Relaxed structures: Zn3PBrI2

In Zn3PBrI2, one P atom in 4 was replaced by Ge or Se. All runs used one cell of 28 atoms, in which the atoms and the lattice relaxed.

Zn3PBrI2 (Pm), relaxed in r2SCAN (our DFT code):
{"group": "Pm", "cell": {"a": 6.881, "b": 4.089, "c": 7.105, "beta": 90.16}, "sites": [["Br", "1b", 0.8946, 0.5, 0.7965], ["I", "1a", 0.3787, 0, 0.9408], ["I", "1b", 0.3749, 0.5, 0.4618], ["P", "1a", 0.8764, 0, 0.2987], ["Zn", "1a", 0.0019, 0, 0.9998], ["Zn", "1a", 0.5443, 0, 0.271], ["Zn", "1b", 0.9692, 0.5, 0.4179]]}

Zn3PBrI2 (Pm), relaxed in PBEsol (our DFT code):
{"group": "Pm", "cell": {"a": 6.811, "b": 4.054, "c": 7.005, "beta": 90.15}, "sites": [["Br", "1b", 0.892, 0.5, 0.7956], ["I", "1a", 0.3802, 0, 0.9359], ["I", "1b", 0.3749, 0.5, 0.4643], ["P", "1a", 0.8765, 0, 0.3], ["Zn", "1a", 0.0032, 0, 0.9985], ["Zn", "1a", 0.5424, 0, 0.2704], ["Zn", "1b", 0.971, 0.5, 0.4218]]}

Zn3PBrI2 (Pm), relaxed in LDA (CP2K):
{"group": "Pm", "cell": {"a": 6.735, "b": 4.016, "c": 6.937, "beta": 90.26}, "sites": [["Br", "1b", 0.8864, 0.5, 0.7942], ["I", "1a", 0.3814, 0, 0.9339], ["I", "1b", 0.3772, 0.5, 0.4686], ["P", "1a", 0.8779, 0, 0.2995], ["Zn", "1a", 0.0017, 0, 0.996], ["Zn", "1a", 0.5424, 0, 0.2714], ["Zn", "1b", 0.9732, 0.5, 0.4229]]}

Ge substituting for P in Zn3PBrI2 (Pm), 1 in 4, spin-polarized, relaxed in r2SCAN (our DFT code):
28
Lattice="-6.9305 0 -7.2139 7.0015 0 -7.1848 6.966 -8.0702 0.0145" pbc="T T T"
Zn 0.059 0 -14.385
Zn 3.855 -3.962 -12.438
P -0.837 0 -12.275
Zn 6.78 -6.013 -11.406
Zn -0.186 -2.057 -11.42
I 2.728 -6.039 -11.054
I 2.579 -2.025 -11.073
Br -0.666 -2.042 -8.76
Br 6.3 -6.028 -8.746
Br 6.27 -2.072 -8.614
I -4.387 0 -7.654
I 2.758 0 -7.661
I 2.666 -4.023 -7.58
I 9.632 -4.048 -7.565
Zn 0.134 0 -7.266
Zn 7.03 -4.134 -7.179
Zn 0.064 -3.936 -7.193
Zn -3.236 0 -5.297
Zn 3.808 0 -5.289
Zn 3.819 -4.108 -5.239
P 6.114 -4.124 -5.067
P -0.852 -3.946 -5.081
Ge -0.877 0 -5.118
Zn 6.879 -6.048 -3.974
Zn -0.087 -2.022 -3.988
I 2.543 -6.045 -3.874
I 2.693 -2.031 -3.855
Br 6.234 -5.998 -1.414

Ge substituting for P in Zn3PBrI2 (Pm), 1 in 4, spin-polarized, relaxed in PBEsol (our DFT code) (doubtful):
28
Lattice="-6.8682 0 -7.1299 6.9384 0 -7.101 6.9033 -7.9699 0.0145" pbc="T T T"
Zn 3.806 -3.919 -12.298
P -0.834 0 -12.129
Zn 6.738 -5.94 -11.234
Zn -0.165 -2.03 -11.248
I 2.707 -5.961 -10.899
I 2.557 -1.999 -10.918
Br 6.229 -5.955 -8.65
Br -0.674 -2.015 -8.665
Br 6.194 -2.047 -8.521
I -4.344 0 -7.591
I 2.75 0 -7.6
I 2.649 -3.974 -7.518
I 9.552 -3.996 -7.504
Zn 0.15 0 -7.183
Zn 6.972 -4.064 -7.109
Zn 0.068 -3.906 -7.123
Zn 6.925 0 -7.103
Zn 3.771 -4.05 -5.182
Zn -3.219 0 -5.241
Zn 3.755 0 -5.224
P 6.057 -4.068 -5.008
P -0.846 -3.902 -5.022
Ge -0.869 0 -5.05
Zn 6.83 -5.978 -3.927
Zn -0.073 -1.992 -3.941
I 2.522 -5.971 -3.803
I 2.672 -2.009 -3.784
Br 6.159 -5.923 -1.406

Ge substituting for P in Zn3PBrI2 (Pm), 1 in 4, spin-polarized, relaxed in LDA (CP2K) (doubtful):
28
Lattice="-6.7755 0 -7.0492 6.8612 0 -7.0364 6.8184 -7.8939 0.0064" pbc="T T T"
Zn 3.774 -3.886 -12.171
P -0.799 0 -12.008
Zn 6.686 -5.885 -11.117
Zn -0.132 -2.009 -11.124
I 2.701 -5.902 -10.758
I 2.558 -1.979 -10.779
Br 6.12 -5.902 -8.573
Br -0.699 -1.992 -8.58
Br 6.086 -2.027 -8.451
I 9.454 -3.959 -7.457
I 2.636 -3.935 -7.463
I -4.273 0 -7.523
I 2.729 0 -7.534
Zn 6.886 -4.021 -7.061
Zn 0.067 -3.873 -7.067
Zn 0.139 0 -7.122
Zn 6.833 0 -7.06
Zn -3.162 0 -5.181
Zn 3.713 0 -5.162
Zn 3.731 -4.008 -5.128
P 6 -4.027 -4.966
P -0.818 -3.867 -4.972
Ge -0.842 0 -5
Zn 6.761 -5.927 -3.898
Zn -0.057 -1.967 -3.904
I 2.515 -5.915 -3.736
I 2.658 -1.992 -3.715
Br 6.043 -5.867 -1.408

Se substituting for P in Zn3PBrI2 (Pm), 1 in 4, relaxed in r2SCAN (our DFT code):
28
Lattice="-6.8436 0 -7.23 6.8889 0 -7.1761 6.8663 -8.2697 0.027" pbc="T T T"
Zn 3.783 -4.132 -12.449
P -0.781 0 -12.261
Zn 6.639 -6.199 -11.37
Zn -0.227 -2.071 -11.397
I 2.626 -6.208 -11.072
I 2.626 -2.078 -11.055
Br 6.163 -6.15 -8.695
Br -0.703 -2.119 -8.722
Br 6.189 -2.054 -8.659
I 2.639 -4.133 -7.592
I 9.505 -4.137 -7.565
I -4.195 0 -7.607
I 2.638 0 -7.59
Zn -0.024 0 -7.418
Zn 0.012 -4.126 -7.235
Zn 6.879 -4.144 -7.208
Zn 3.778 0 -5.255
Zn 3.76 -4.137 -5.246
Zn -3.242 0 -5.208
P -0.82 -4.142 -5.085
P 6.046 -4.128 -5.058
Se -0.808 0 -5.051
Zn 6.698 -6.076 -4.015
Zn -0.168 -2.194 -4.042
I 2.603 -6.191 -3.852
I 2.604 -2.062 -3.869
Br 6.166 -6.216 -1.456
Zn -0.001 0 -0.011

Se substituting for P in Zn3PBrI2 (Pm), 1 in 4, relaxed in PBEsol (our DFT code):
28
Lattice="-6.7668 0 -7.1326 6.8143 0 -7.082 6.7905 -8.1935 0.0253" pbc="T T T"
Zn 3.729 -4.095 -12.283
P -0.764 0 -12.091
Zn 6.591 -6.14 -11.197
Zn -0.2 -2.053 -11.222
I 2.607 -6.152 -10.903
I 2.598 -2.062 -10.885
Br 6.074 -6.098 -8.586
Br -0.716 -2.095 -8.611
Br 6.097 -2.036 -8.544
I 2.619 -4.094 -7.521
I 9.409 -4.099 -7.496
I -4.141 0 -7.536
I 2.621 0 -7.519
Zn -0.015 0 -7.326
Zn 0.016 -4.088 -7.153
Zn 6.807 -4.105 -7.128
Zn 3.705 -4.099 -5.176
Zn 3.728 0 -5.184
Zn -3.219 0 -5.142
P -0.808 -4.103 -5.012
P 5.982 -4.091 -4.987
Se -0.796 0 -4.98
Zn 6.64 -6.025 -3.952
Zn -0.15 -2.169 -3.977
I 2.574 -6.132 -3.778
I 2.583 -2.041 -3.796
Br 6.073 -6.157 -1.437
Zn 0.002 0 -0.025

Se substituting for P in Zn3PBrI2 (Pm), 1 in 4, relaxed in LDA (CP2K):
28
Lattice="-6.6784 0 -7.05 6.7415 0 -7.0154 6.71 -8.1146 0.0173" pbc="T T T"
Zn 3.698 -4.054 -12.149
P -0.732 0 -11.965
Zn 6.546 -6.08 -11.08
Zn -0.164 -2.035 -11.097
I 2.605 -6.094 -10.756
I 2.594 -2.043 -10.738
Br 5.966 -6.019 -8.52
Br -0.744 -2.095 -8.538
Br 5.989 -2.014 -8.465
I 2.607 -4.057 -7.462
I -4.07 0 -7.467
I 2.602 0 -7.462
I 9.317 -4.057 -7.445
Zn -0.029 0 -7.273
Zn 0.017 -4.053 -7.097
Zn 6.727 -4.062 -7.08
Zn 3.667 -4.061 -5.116
Zn -3.17 0 -5.075
Zn 3.687 0 -5.131
P -0.781 -4.062 -4.962
P 5.929 -4.053 -4.945
Se -0.767 0 -4.93
Zn 6.581 -5.972 -3.914
Zn -0.129 -2.143 -3.931
I 2.563 -6.072 -3.705
I 2.573 -2.021 -3.723
Br 5.958 -6.101 -1.432
Zn -0.001 0 -0.038
